Relaxed crystal structures

RaAt2 (Fm-3m), relaxed in r2SCAN:
{"group": "Fm-3m", "cell": {"a": 8.721}, "sites": [["Ra", "4a", 0, 0, 0], ["At", "8c", 0.25, 0.25, 0.25]]}

SnCl2 (Fm-3m), relaxed in r2SCAN:
{"group": "Fm-3m", "cell": {"a": 6.911}, "sites": [["Sn", "4a", 0, 0, 0], ["Cl", "8c", 0.25, 0.25, 0.25]]}
